Relaxed point defects in Ga7AlO12 (P-1)

Each is one defect in a periodic cell, named by the atoms that it adds and removes. Nearby atoms may have rearranged, and its site needn't be the most stable one. Unless it was free, the lattice is the bulk crystal's, which may come from another functional.

One interstitial Au atom (Al6AuGa42O72, charge +3), loosely relaxed in r2SCAN:
121
Lattice="-5.3663 1.8145 7.8772 -6.663 5.2165 -7.8956 -10.4101 -6.9908 -0.017" pbc="T T T"
Ga -10.45 2.668 -6.411
Al -12.496 0.078 -6.33
O -14.139 -0.792 -5.774
Ga -17.415 -1.852 -5.644
O -8.848 2.443 -5.557
O -11.544 3.353 -5.096
O -14.527 -3.596 -4.977
O -16.795 -0.279 -4.931
O -12.112 0.643 -4.599
Ga -13.066 2.43 -4.635
Ga -13.97 -1.951 -4.323
Ga -5.582 2.289 -4.309
O -6.848 3.932 -4.206
O -14.835 1.577 -4.1
O -7.288 1.375 -3.775
Ga -10.532 0.266 -3.701
Ga -8.575 2.951 -3.704
Ga -17.939 0.322 -3.624
O -9.457 4.65 -3.473
O -12.447 -2.329 -3.366
O -7.705 -1.443 -3.02
O -9.992 1.874 -2.982
O -14.967 -1.147 -2.914
Au -13.873 0.671 -2.746
O -12.812 2.499 -2.546
O -5.257 2.904 -2.473
Ga -16.777 -2.521 -2.42
Ga -7.124 0.17 -2.359
Ga -9.138 -2.509 -2.314
O -17.913 -0.917 -2.222
O -10.445 -0.888 -2.211
O -7.97 3.569 -1.761
Ga -14.043 -4.446 -1.688
O -10.9 -3.433 -1.721
Ga -11.102 2.454 -1.654
Al -9.165 5.138 -1.695
Al -11.956 -1.9 -1.616
O -20.482 -0.233 -1.58
O -5.481 -0.14 -1.588
O -12.927 -0.32 -1.353
O -10.597 4.108 -1.054
Ga -14.712 -0.963 -0.953
O -15.821 0.583 -0.955
O -8.243 0.752 -1.016
O -13.721 -2.79 -0.879
O -16.305 -1.993 -0.56
O -8.798 -1.973 -0.494
O -13.36 4.93 -0.506
Ga -10.773 -4.711 -0.383
Ga -15.253 2.258 -0.446
Ga -2.272 -0.388 -0.31
Ga -17.397 -0.263 -0.319
Ga -9.73 -0.303 -0.324
Ga -7.766 2.381 -0.345
O -10.966 1.32 -0.189
O -18.503 1.36 -0.236
O -3.504 1.37 -0.197
O -18.965 -1.319 0.123
O -3.97 -1.304 0.107
Ga -7.132 -2.194 0.207
O -11.437 -1.325 0.171
Ga -20.212 0.375 0.242
Ga -5.151 0.4 0.248
O -9.122 -4.975 0.346
Ga -11.724 4.676 0.292
Ga -15.194 -3.017 0.447
O -13.621 1.972 0.379
O -6.017 2.303 0.409
Ga -12.597 0.326 0.468
O -16.427 2.864 0.841
O -11.93 -4.157 0.936
O -14.237 -0.837 0.909
O -6.634 -0.582 0.969
O -8.929 2.91 0.969
O -11.225 6.306 0.978
O -6.994 -3.496 1.533
O -17.008 0.206 1.542
O -1.996 0.184 1.531
O -9.456 0.272 1.509
Ga -11.412 -2.522 1.589
Al -10.353 1.905 1.637
Ga -8.36 4.537 1.63
Al -13.274 -5.178 1.694
O -11.553 3.457 1.689
O -14.439 -3.651 1.907
Ga -8.789 -4.38 2.105
Ga -15.335 -0.148 2.235
O -4.544 0.919 2.157
O -11.99 0.956 2.18
Ga -13.295 2.571 2.216
O -17.061 -2.719 2.315
O -9.737 -2.679 2.29
Ga -7.836 -0.04 2.256
Ga -5.785 2.469 2.48
O -12.483 -1.856 2.917
O -14.726 1.47 2.908
O -7.291 1.539 3.001
O -10.033 2.412 3.411
O -12.906 -4.677 3.467
Ga -11.901 -0.255 3.603
Ga -4.362 -0.284 3.557
Ga -13.852 -2.975 3.694
O -15.16 -1.292 3.724
O -7.615 -1.236 3.658
Ga -9.412 -2.15 4.139
O -15.594 -3.879 4.217
Ga -16.834 -2.185 4.219
Ga -8.475 2.102 4.298
O -10.261 -0.461 4.389
O -5.584 0.218 4.848
O -10.766 -3.265 4.948
O -7.871 3.733 4.921
O -13.566 -2.394 5.488
Ga -7.085 -0.748 5.551
Ga -5.047 1.83 5.589
O -8.308 0.879 5.678
O -8.731 -1.679 6.072
Ga -11.913 -2.64 6.239
Al -9.93 0.004 6.175
O -11.331 -0.992 6.819
O -6.225 2.465 6.838

One interstitial Au atom (Al6AuGa42O72, charge +1), loosely relaxed in r2SCAN:
121
Lattice="-5.3663 1.8145 7.8772 -6.663 5.2165 -7.8956 -10.4101 -6.9908 -0.017" pbc="T T T"
Au -8.415 2.839 -6.903
O -16.16 -2.405 -6.835
Ga -10.864 2.689 -6.321
Al -12.507 0.034 -6.23
O -13.662 1.685 -6.162
O -14.111 -0.825 -5.722
Ga -17.409 -1.845 -5.593
Ga -15.397 0.795 -5.622
O -9.242 2.232 -5.216
O -16.836 -0.25 -4.894
O -11.733 3.384 -4.919
O -12.117 0.587 -4.474
Ga -13.993 -2.066 -4.335
Ga -5.572 2.228 -4.271
Ga -13.099 2.237 -4.218
O -6.89 3.86 -4.213
O -7.297 1.31 -3.757
O -14.776 1.347 -3.734
Ga -18.015 0.333 -3.612
Ga -10.538 0.296 -3.593
O -12.398 -2.317 -3.469
Ga -8.567 2.966 -3.549
O -9.446 4.693 -3.474
O -15.188 -1.492 -3.056
O -7.686 -1.501 -2.982
O -9.987 1.878 -2.832
O -12.774 2.775 -2.375
O -5.283 2.764 -2.437
Ga -16.616 -2.53 -2.316
Ga -9.15 -2.531 -2.285
Ga -14.619 0.101 -2.341
Ga -7.13 0.112 -2.317
O -17.891 -0.894 -2.207
O -10.426 -0.907 -2.169
O -10.877 -3.397 -1.753
O -7.908 3.574 -1.751
Ga -14.049 -4.427 -1.67
Al -12.051 -1.82 -1.689
O -15.367 3.637 -1.689
Al -9.08 5.192 -1.7
O -20.473 -0.206 -1.563
O -12.981 -0.189 -1.573
O -5.492 -0.173 -1.57
Ga -11.151 2.5 -1.579
O -11.212 -6.184 -1.097
O -15.776 0.711 -1.054
O -13.475 -2.817 -1.01
O -8.283 0.704 -1.021
O -10.428 4.111 -1.035
O -5.99 -2.833 -0.945
O -12.958 5.231 -0.721
O -16.27 -2.017 -0.476
Ga -10.685 -4.599 -0.352
O -8.83 -2.028 -0.435
Ga -2.288 -0.138 -0.395
Ga -15.254 2.325 -0.358
Ga -17.22 -0.335 -0.32
Ga -9.754 -0.328 -0.305
Ga -7.79 2.338 -0.349
O -18.454 1.34 -0.203
O -3.513 1.386 -0.205
O -10.987 1.328 -0.143
O -18.927 -1.301 0.134
O -11.461 -1.29 0.16
O -4.058 -1.259 0.17
Ga -20.135 0.442 0.24
Ga -14.643 -2.308 0.318
Ga -7.207 -2.299 0.341
Ga -12.679 0.322 0.282
Ga -5.227 0.404 0.27
O -9.061 -4.913 0.428
O -6.153 2.078 0.431
Ga -11.344 4.742 0.37
O -13.656 1.969 0.493
O -11.883 -4.076 0.945
O -16.497 2.832 0.913
O -14.134 -0.699 1.028
O -6.652 -0.68 1.02
O -8.945 2.884 0.971
O -16.946 0.218 1.525
O -9.435 0.221 1.539
O -1.928 0.333 1.479
Al -13.3 -5.069 1.634
Ga -11.306 -2.463 1.605
Ga -8.329 4.511 1.598
O -14.474 -3.528 1.713
Al -10.343 1.84 1.667
O -11.472 3.428 1.726
O -4.5 0.959 2.13
O -11.974 0.91 2.193
Ga -15.33 -0.14 2.306
Ga -7.806 -0.088 2.315
Ga -5.787 2.571 2.277
O -17.114 -2.707 2.373
O -9.672 -2.721 2.404
Ga -13.26 2.384 2.365
O -19.905 -1.878 2.872
O -12.426 -1.883 2.935
O -14.735 1.424 3.047
O -7.25 1.53 2.985
O -12.95 -4.634 3.428
O -10.023 2.331 3.449
Ga -13.876 -2.941 3.642
Ga -11.87 -0.281 3.626
Ga -4.363 -0.226 3.553
O -15.129 -1.317 3.733
O -7.685 -1.299 3.74
O -15.574 -3.858 4.127
Ga -16.829 -2.209 4.239
Ga -9.367 -2.21 4.254
Ga -8.419 2.101 4.279
O -10.269 -0.516 4.48
O -5.584 0.349 4.781
O -7.879 3.73 4.934
O -10.79 -3.272 4.979
O -13.563 -2.422 5.495
Ga -7.004 -0.716 5.521
Ga -5.016 1.913 5.556
O -8.29 0.921 5.737
Al -9.942 -0.003 6.241
Ga -11.921 -2.648 6.284

One interstitial Au atom (Al6AuGa42O72, charge +2, atomic moments summing to 0.9 μB), loosely relaxed in r2SCAN:
121
Lattice="-5.3663 1.8145 7.8772 -6.663 5.2165 -7.8956 -10.4101 -6.9908 -0.017" pbc="T T T"
O -11.176 1.079 -6.889
O -16.187 -2.323 -6.799
Ga -10.55 2.701 -6.287
Al -12.543 0.056 -6.196
O -13.701 1.684 -6.146
O -14.131 -0.826 -5.725
Ga -15.426 0.805 -5.625
Ga -17.438 -1.833 -5.54
O -8.893 2.355 -5.505
O -11.633 3.334 -4.961
O -16.854 -0.231 -4.871
O -9.441 -0.359 -4.785
O -12.193 0.571 -4.425
Ga -14.016 -2.08 -4.345
Ga -13.1 2.273 -4.283
Ga -5.587 2.242 -4.235
O -6.861 3.865 -4.183
O -7.296 1.311 -3.699
O -14.782 1.381 -3.726
Ga -18.039 0.337 -3.585
Ga -8.543 2.975 -3.625
O -12.419 -2.316 -3.474
Ga -10.625 0.277 -3.545
O -9.45 4.677 -3.485
O -15.199 -1.513 -3.058
O -7.7 -1.498 -2.995
O -10.01 1.914 -2.946
Ga -14.615 0.088 -2.387
O -5.286 2.745 -2.406
O -12.749 2.892 -2.401
Ga -16.627 -2.547 -2.302
Ga -9.172 -2.534 -2.288
Ga -7.139 0.089 -2.269
O -17.923 -0.917 -2.205
O -10.459 -0.912 -2.139
O -10.902 -3.402 -1.751
O -7.942 3.564 -1.762
Al -12.082 -1.847 -1.683
Al -9.1 5.192 -1.714
Ga -14.046 -4.458 -1.646
O -13.006 -0.204 -1.565
Ga -11.092 2.547 -1.618
O -20.478 -0.184 -1.55
O -5.487 -0.21 -1.535
O -11.242 -6.201 -1.091
O -15.866 0.581 -1.128
O -5.991 -2.851 -0.959
O -13.494 -2.836 -0.994
O -8.337 0.714 -1.031
O -10.467 4.169 -1.018
O -13.025 5.348 -0.601
Ga -10.705 -4.614 -0.357
O -16.32 -2.075 -0.45
O -8.806 -2.021 -0.448
Ga -15.67 2.206 -0.433
Ga -7.798 2.342 -0.36
Ga -17.279 -0.407 -0.301
Ga -9.773 -0.355 -0.301
Ga -2.276 -0.22 -0.306
O -3.503 1.342 -0.189
O -18.449 1.369 -0.204
O -11.075 1.362 -0.17
Au -13.504 3.53 -0.015
O -18.97 -1.298 0.153
O -11.476 -1.311 0.174
O -3.903 -1.332 0.157
Ga -20.141 0.479 0.25
Ga -14.683 -2.345 0.325
Ga -7.182 -2.313 0.345
Ga -12.702 0.251 0.294
Ga -5.206 0.386 0.285
O -9.069 -4.883 0.417
O -6.173 2.052 0.431
Ga -11.339 4.856 0.403
O -13.983 1.713 0.57
O -8.988 2.88 0.944
O -11.894 -4.124 0.962
O -6.642 -0.685 1.015
O -14.147 -0.758 1.059
O -9.492 0.239 1.52
O -16.943 0.255 1.499
Ga -11.343 -2.501 1.613
O -1.973 0.235 1.551
Al -10.401 1.869 1.632
Ga -8.358 4.487 1.598
Al -13.308 -5.113 1.651
O -14.488 -3.557 1.718
O -11.557 3.487 1.7
O -4.521 0.942 2.124
O -12.047 0.957 2.179
Ga -15.342 -0.119 2.304
Ga -7.839 -0.061 2.253
Ga -5.808 2.564 2.271
O -17.138 -2.711 2.361
O -9.694 -2.713 2.392
Ga -13.332 2.421 2.493
O -19.942 -1.885 2.854
O -12.438 -1.883 2.943
O -7.278 1.527 2.978
O -12.972 -4.642 3.441
O -10.067 2.348 3.413
Ga -4.356 -0.245 3.532
Ga -13.905 -2.937 3.617
Ga -11.883 -0.268 3.606
O -15.154 -1.302 3.73
O -7.683 -1.28 3.687
O -15.604 -3.843 4.114
Ga -16.853 -2.205 4.226
Ga -9.391 -2.212 4.223
Ga -8.458 2.111 4.257
O -10.276 -0.503 4.451
O -5.54 0.389 4.772
O -7.908 3.728 4.918
O -10.814 -3.262 4.991
Ga -7.015 -0.577 5.374
O -13.618 -2.435 5.483
Ga -5.006 1.965 5.557
O -8.297 0.887 5.686
O -8.789 -1.643 6.165
Al -9.944 -0.024 6.233
Ga -11.989 -2.644 6.262

One interstitial Au atom (Al6AuGa42O72, charge +4, atomic moments summing to 0.9 μB), loosely relaxed in r2SCAN:
121
Lattice="-5.3663 1.8145 7.8772 -6.663 5.2165 -7.8956 -10.4101 -6.9908 -0.017" pbc="T T T"
Ga -10.445 2.706 -6.387
Al -12.519 0.077 -6.341
O -14.117 -0.81 -5.767
Ga -17.427 -1.856 -5.647
O -8.843 2.469 -5.548
O -11.546 3.345 -5.058
O -14.542 -3.602 -4.972
O -16.791 -0.292 -4.923
Ga -13.104 2.472 -4.634
O -12.154 0.613 -4.529
Ga -13.984 -1.974 -4.312
Ga -5.592 2.291 -4.301
O -6.847 3.941 -4.194
O -14.853 1.571 -4.098
O -7.295 1.386 -3.761
Ga -10.496 0.266 -3.669
Ga -8.577 2.965 -3.696
Ga -17.956 0.324 -3.64
O -9.453 4.668 -3.471
O -12.44 -2.331 -3.379
O -7.71 -1.445 -3.032
O -10.004 1.891 -2.977
O -14.941 -1.146 -2.884
Au -13.897 0.648 -2.753
O -12.845 2.464 -2.551
O -5.242 2.924 -2.458
Ga -16.778 -2.509 -2.415
Ga -7.129 0.162 -2.362
Ga -9.125 -2.522 -2.318
O -17.9 -0.904 -2.215
O -10.427 -0.899 -2.214
O -7.972 3.58 -1.753
Ga -13.998 -4.459 -1.738
O -10.891 -3.44 -1.737
Ga -11.128 2.457 -1.651
Al -9.176 5.139 -1.689
Al -11.925 -1.9 -1.633
O -20.477 -0.229 -1.58
O -5.496 -0.154 -1.581
O -12.911 -0.323 -1.372
O -10.612 4.108 -1.056
O -15.721 0.592 -0.964
O -8.262 0.729 -1.022
O -13.714 -2.819 -0.873
Ga -14.637 -1.037 -0.86
O -16.273 -1.99 -0.545
O -8.797 -1.994 -0.493
O -13.367 4.939 -0.502
Ga -10.759 -4.706 -0.386
Ga -17.39 -0.269 -0.358
Ga -15.234 2.311 -0.407
Ga -7.829 2.364 -0.358
Ga -2.27 -0.381 -0.31
Ga -9.732 -0.323 -0.311
O -10.964 1.324 -0.191
O -18.485 1.355 -0.242
O -3.538 1.402 -0.203
O -18.958 -1.315 0.127
O -3.973 -1.296 0.115
Ga -7.137 -2.214 0.209
O -11.426 -1.325 0.153
Ga -20.211 0.364 0.242
O -9.107 -4.978 0.346
Ga -15.268 -3.268 0.3
Ga -5.165 0.377 0.251
Ga -11.733 4.677 0.296
O -13.592 2.044 0.37
O -6.076 2.244 0.39
Ga -12.58 0.374 0.46
O -11.922 -4.158 0.929
O -14.13 -0.718 0.927
O -16.434 2.88 0.895
O -6.636 -0.613 0.987
O -8.952 2.911 0.971
O -11.23 6.309 0.979
O -16.94 0.239 1.471
O -2.007 0.195 1.525
O -9.466 0.272 1.513
O -6.989 -3.51 1.552
Ga -11.418 -2.517 1.573
Ga -8.373 4.531 1.634
Al -13.284 -5.163 1.679
Al -10.36 1.911 1.65
O -11.552 3.473 1.702
O -14.476 -3.629 1.853
Ga -8.808 -4.383 2.106
Ga -15.285 -0.144 2.232
O -4.555 0.923 2.152
O -11.986 0.982 2.188
Ga -13.287 2.596 2.222
O -17.092 -2.736 2.327
O -9.74 -2.679 2.287
Ga -7.846 -0.044 2.252
Ga -5.788 2.477 2.504
O -12.467 -1.859 2.919
O -14.736 1.501 2.899
O -7.291 1.528 2.995
O -12.916 -4.663 3.444
O -10.041 2.415 3.423
Ga -4.363 -0.268 3.563
Ga -11.9 -0.247 3.59
Ga -13.859 -2.963 3.662
O -15.15 -1.291 3.708
O -7.637 -1.229 3.672
Ga -9.432 -2.148 4.138
O -15.579 -3.875 4.214
Ga -16.823 -2.185 4.198
Ga -8.478 2.087 4.285
O -10.27 -0.462 4.395
O -5.591 0.225 4.854
O -7.844 3.713 4.892
O -10.751 -3.286 4.964
O -13.564 -2.402 5.471
Ga -7.101 -0.722 5.559
Ga -5.044 1.838 5.592
O -8.319 0.887 5.686
O -8.741 -1.67 6.088
Ga -11.919 -2.643 6.227
Al -9.939 0.004 6.179
O -11.322 -1.012 6.836
O -6.229 2.475 6.835

One interstitial Li atom (Al6Ga42LiO72, charge +1), loosely relaxed in r2SCAN:
121
Lattice="-5.3663 1.8145 7.8772 -6.663 5.2165 -7.8956 -10.4101 -6.9908 -0.017" pbc="T T T"
O -11.095 1.094 -6.955
O -5.851 4.52 -6.857
Al -12.497 0.072 -6.267
Ga -10.471 2.706 -6.307
O -14.125 -0.857 -5.722
Ga -17.455 -1.93 -5.582
Ga -15.415 0.611 -5.466
O -8.843 2.481 -5.506
O -14.552 -3.681 -4.974
O -11.629 3.318 -5.019
O -16.9 -0.34 -4.853
O -9.379 -0.267 -4.901
O -12.161 0.567 -4.494
Ga -13.984 -2.076 -4.292
Ga -5.588 2.242 -4.252
Ga -13.07 2.264 -4.291
O -6.848 3.876 -4.147
O -14.77 1.322 -3.748
O -7.289 1.331 -3.75
Ga -18.066 0.289 -3.584
Ga -10.565 0.289 -3.609
Ga -8.552 2.973 -3.637
O -9.474 4.684 -3.46
O -12.387 -2.316 -3.428
O -15.176 -1.477 -3.025
O -10.006 1.913 -2.949
O -2.495 1.922 -2.899
O -12.752 2.759 -2.438
O -5.273 2.764 -2.398
Ga -16.63 -2.528 -2.298
Ga -9.121 -2.519 -2.314
Ga -14.602 0.113 -2.307
Ga -7.135 0.121 -2.34
O -17.919 -0.905 -2.172
O -10.409 -0.914 -2.172
O -10.836 -3.421 -1.693
O -7.951 3.586 -1.744
Al -9.133 5.167 -1.668
Ga -14.048 -4.45 -1.619
Al -12.035 -1.834 -1.647
O -20.474 -0.182 -1.579
Ga -11.118 2.532 -1.627
O -12.964 -0.199 -1.545
O -5.514 -0.227 -1.547
O -15.792 0.72 -1.051
O -8.293 0.744 -1.06
O -13.461 -2.829 -0.969
O -10.549 4.165 -0.991
O -16.278 -2.008 -0.46
O -8.615 -1.918 -0.501
O -13.351 4.966 -0.458
Ga -10.82 -4.751 -0.375
Ga -15.274 2.351 -0.379
Ga -7.779 2.355 -0.357
Ga -2.282 -0.387 -0.296
Ga -17.239 -0.332 -0.31
Ga -9.727 -0.292 -0.318
O -10.973 1.338 -0.189
O -3.49 1.326 -0.184
O -18.491 1.361 -0.191
O -3.981 -1.321 0.149
O -18.95 -1.279 0.15
O -11.405 -1.326 0.172
Ga -14.653 -2.289 0.334
Ga -6.91 -2.192 0.299
Ga -20.184 0.38 0.256
Ga -12.677 0.39 0.281
Ga -5.179 0.421 0.262
Ga -11.714 4.703 0.329
O -13.644 2.067 0.415
O -6.138 2.096 0.417
O -9.173 -4.969 0.483
Li -9.045 -3.136 0.691
O -11.936 -4.153 0.954
O -14.116 -0.669 1.02
O -8.955 2.882 0.959
O -6.593 -0.593 1.056
O -9.431 0.239 1.524
O -1.989 0.205 1.535
O -16.932 0.256 1.516
Ga -11.431 -2.52 1.619
Al -10.367 1.878 1.643
Ga -8.393 4.514 1.596
Al -13.329 -5.149 1.655
O -14.492 -3.525 1.723
O -7.082 -3.517 1.653
O -11.552 3.465 1.715
O -11.996 0.959 2.137
O -4.524 0.957 2.165
Ga -15.297 -0.066 2.297
Ga -7.813 -0.061 2.329
Ga -13.284 2.585 2.253
Ga -5.811 2.587 2.264
O -9.743 -2.834 2.369
O -17.162 -2.706 2.377
O -12.472 -1.864 2.942
O -7.244 1.543 3.007
O -12.974 -4.635 3.428
O -10.021 2.361 3.43
Ga -13.906 -2.944 3.641
Ga -4.404 -0.281 3.558
Ga -11.869 -0.233 3.558
O -15.15 -1.284 3.721
O -7.674 -1.336 3.686
O -15.594 -3.847 4.141
Ga -16.842 -2.197 4.225
Ga -9.371 -2.232 4.222
Ga -8.422 2.121 4.294
O -10.265 -0.522 4.39
O -13.06 0.338 4.825
O -5.595 0.283 4.844
O -10.809 -3.298 4.939
O -13.573 -2.417 5.493
Ga -5.022 1.884 5.528
Ga -7.021 -0.763 5.595
O -8.305 0.882 5.689
O -8.74 -1.638 6.112
Al -9.903 -0.022 6.166
Ga -11.925 -2.679 6.255
O -11.281 -1.055 6.836
O -6.206 2.446 6.821

One interstitial Ag atom (AgAl6Ga42O72, charge +1), relaxed in r2SCAN:
121
Lattice="-5.3663 1.8145 7.8772 -6.663 5.2165 -7.8956 -10.4101 -6.9908 -0.017" pbc="T T T"
O -11.084 1.074 -6.937
Ga -10.468 2.687 -6.289
Al -12.51 0.076 -6.247
O -13.652 1.692 -6.164
O -14.145 -0.842 -5.702
Ga -17.414 -1.898 -5.59
O -8.83 2.477 -5.513
Ga -15.431 0.661 -5.442
O -11.62 3.306 -5
O -14.542 -3.684 -4.935
O -9.381 -0.269 -4.922
O -16.879 -0.339 -4.776
O -12.16 0.542 -4.465
Ga -13.991 -2.06 -4.281
Ga -13.059 2.249 -4.26
Ga -5.596 2.248 -4.244
O -6.842 3.892 -4.142
O -7.293 1.341 -3.751
O -14.761 1.324 -3.71
Ga -18.078 0.3 -3.556
Ga -10.555 0.302 -3.631
Ga -8.539 2.985 -3.648
O -9.473 4.689 -3.461
O -12.387 -2.299 -3.444
O -15.165 -1.489 -2.99
O -10.003 1.926 -2.976
O -2.516 1.927 -2.892
Ga -9.115 -2.42 -2.467
O -12.749 2.756 -2.421
O -5.306 2.756 -2.38
Ga -16.637 -2.516 -2.294
Ga -14.602 0.108 -2.287
Ga -7.132 0.139 -2.321
O -10.402 -0.916 -2.209
O -17.927 -0.892 -2.145
O -10.897 -3.452 -1.745
Al -12.037 -1.835 -1.662
O -7.955 3.611 -1.742
Al -9.138 5.162 -1.671
Ga -14.079 -4.444 -1.621
O -20.481 -0.194 -1.569
Ga -11.1 2.536 -1.645
O -12.954 -0.2 -1.544
O -5.521 -0.218 -1.518
O -8.311 0.835 -1.095
O -13.463 -2.831 -0.972
O -15.796 0.72 -1.035
O -10.549 4.159 -0.988
O -8.454 -1.643 -0.631
O -13.371 4.935 -0.451
Ga -11.024 -4.807 -0.412
O -16.28 -2.009 -0.447
Ga -15.266 2.35 -0.366
Ga -2.3 -0.423 -0.278
Ga -17.245 -0.335 -0.307
Ga -9.726 -0.222 -0.327
Ga -7.759 2.4 -0.347
O -10.964 1.349 -0.202
O -3.486 1.339 -0.178
O -18.547 1.377 -0.173
Ag -8.951 -3.476 0
O -11.365 -1.322 0.141
O -18.948 -1.293 0.169
O -3.987 -1.321 0.181
Ga -14.646 -2.294 0.335
Ga -20.185 0.282 0.293
Ga -12.665 0.39 0.275
Ga -5.173 0.441 0.282
Ga -11.742 4.647 0.331
Ga -6.859 -2.171 0.398
O -13.632 2.065 0.415
O -6.131 2.112 0.437
O -9.424 -5.323 0.613
O -11.971 -4.121 0.975
O -14.116 -0.664 1.002
O -8.952 2.888 0.972
O -6.573 -0.557 1.116
O -11.191 6.215 1.077
O -1.951 0.235 1.521
O -16.958 0.257 1.512
O -9.43 0.251 1.536
Ga -11.328 -2.509 1.592
Ga -8.4 4.511 1.627
Al -13.334 -5.143 1.678
O -14.5 -3.519 1.735
Al -10.362 1.885 1.655
O -11.546 3.437 1.726
O -11.984 0.949 2.112
O -4.515 0.96 2.18
Ga -15.309 -0.052 2.254
Ga -13.274 2.574 2.26
Ga -5.813 2.596 2.286
O -9.709 -2.824 2.433
O -17.163 -2.7 2.389
Ga -7.827 -0.05 2.365
O -12.436 -1.866 2.892
O -7.246 1.555 3.033
O -12.98 -4.635 3.447
O -10.028 2.358 3.445
Ga -11.833 -0.243 3.524
Ga -13.886 -2.927 3.603
Ga -4.405 -0.289 3.562
O -15.153 -1.267 3.678
O -7.668 -1.329 3.715
O -15.582 -3.829 4.149
Ga -16.856 -2.191 4.228
Ga -9.364 -2.233 4.265
Ga -8.433 2.119 4.318
O -10.269 -0.524 4.418
O -13.034 0.395 4.742
O -5.592 0.276 4.848
O -10.815 -3.292 4.973
O -13.543 -2.336 5.435
Ga -5.01 1.881 5.514
Ga -7.025 -0.765 5.596
O -8.324 0.87 5.701
O -8.748 -1.641 6.131
Al -9.915 -0.017 6.186
Ga -11.924 -2.652 6.274
O -6.264 2.385 6.764
O -11.279 -1.04 6.888

One interstitial Ag atom (AgAl6Ga42O72, charge +3), loosely relaxed in r2SCAN:
121
Lattice="-5.3663 1.8145 7.8772 -6.663 5.2165 -7.8956 -10.4101 -6.9908 -0.017" pbc="T T T"
O -11.117 1.116 -6.888
O -5.838 4.561 -6.876
Ga -10.545 2.756 -6.267
Al -12.494 0.062 -6.229
O -14.122 -0.83 -5.734
Ga -15.359 0.789 -5.651
Ga -17.327 -1.853 -5.554
O -8.905 2.493 -5.475
O -9.346 -0.282 -4.88
O -16.852 -0.186 -4.928
O -11.675 3.374 -4.923
O -12.14 0.527 -4.445
Ga -13.998 -2.052 -4.329
Ga -5.556 2.229 -4.265
Ga -13.054 2.163 -4.19
O -6.847 3.897 -4.158
O -7.275 1.329 -3.759
O -14.794 1.237 -3.72
Ga -18.019 0.269 -3.58
Ga -10.528 0.286 -3.6
Ga -8.512 2.915 -3.608
O -12.405 -2.318 -3.463
O -9.43 4.607 -3.351
O -15.203 -1.522 -3.041
O -9.994 1.907 -2.927
Ga -7.128 0.109 -2.364
O -12.795 2.724 -2.363
O -5.257 2.737 -2.426
Ga -16.632 -2.569 -2.283
Ga -9.147 -2.54 -2.263
Ga -14.614 0.03 -2.285
O -17.908 -0.92 -2.184
O -10.41 -0.923 -2.187
Ga -13.708 4.412 -2.175
O -10.864 -3.422 -1.774
Ga -13.993 -4.422 -1.741
Al -12.039 -1.826 -1.689
O -7.928 3.551 -1.712
O -20.477 -0.194 -1.612
O -12.971 -0.206 -1.553
O -5.48 -0.215 -1.623
Ga -11.108 2.569 -1.637
O -15.482 3.568 -1.641
Al -9.111 5.159 -1.601
O -8.267 0.692 -1.056
O -15.82 0.76 -1.101
O -13.436 -2.838 -0.994
O -10.554 4.185 -0.964
O -16.258 -1.973 -0.477
Ga -10.645 -4.677 -0.438
O -8.773 -2.007 -0.412
Ga -9.745 -0.314 -0.375
O -13.347 5.01 -0.406
Ga -17.231 -0.315 -0.312
Ga -2.266 -0.346 -0.333
O -3.402 1.358 -0.287
Ga -7.78 2.299 -0.326
O -18.462 1.361 -0.175
O -10.971 1.365 -0.204
Ga -15.296 2.301 -0.249
O -18.94 -1.262 0.142
O -11.438 -1.278 0.144
Ga -5.167 0.445 0.138
O -3.954 -1.265 0.167
Ga -20.159 0.399 0.238
Ga -14.613 -2.208 0.269
Ga -12.655 0.415 0.265
O -9.048 -4.922 0.411
Ga -7.122 -2.227 0.374
O -13.626 2.094 0.429
O -6.078 2.126 0.351
Ga -11.699 4.725 0.361
O -11.786 -4.112 0.915
O -14.112 -0.611 1
O -6.577 -0.579 1.014
O -8.951 2.892 0.952
Al -13.295 -4.922 1.377
Ga -11.323 -2.466 1.55
O -16.909 0.271 1.507
O -9.477 0.296 1.45
Al -10.389 1.92 1.618
Ga -8.391 4.525 1.579
O -14.424 -3.442 1.665
O -2.001 0.242 1.667
O -11.56 3.477 1.73
O -7.024 -3.499 1.763
O -4.409 1.09 1.983
O -11.999 0.955 2.154
Ga -5.789 2.686 2.171
O -17.142 -2.668 2.331
Ga -15.294 -0.067 2.301
Ga -13.3 2.606 2.257
O -9.667 -2.581 2.434
Ga -9.041 -0.752 2.767
O -19.923 -1.857 2.872
O -12.441 -1.943 2.911
Ag -6.131 -0.174 2.929
O -7.187 1.52 2.901
Ga -3.275 0.325 3.183
O -12.98 -4.8 3.383
O -9.981 2.338 3.405
Ga -11.975 -0.276 3.545
Ga -13.916 -2.935 3.624
O -15.13 -1.296 3.699
O -7.792 -1.471 3.895
O -15.558 -3.895 4.071
Ga -16.833 -2.181 4.19
Ga -8.366 2.062 4.234
O -10.249 -0.565 4.297
Ga -9.333 -2.524 4.595
O -5.645 0.231 4.839
O -13.058 0.292 4.882
O -7.818 3.693 4.895
O -10.949 -3.296 4.97
O -13.616 -2.448 5.478
Ga -5.041 1.855 5.503
O -8.313 0.841 5.669
Al -9.932 -0.024 6.222
Ga -12.019 -2.65 6.338
O -16.568 -4.509 6.831
O -11.374 -1.005 6.877
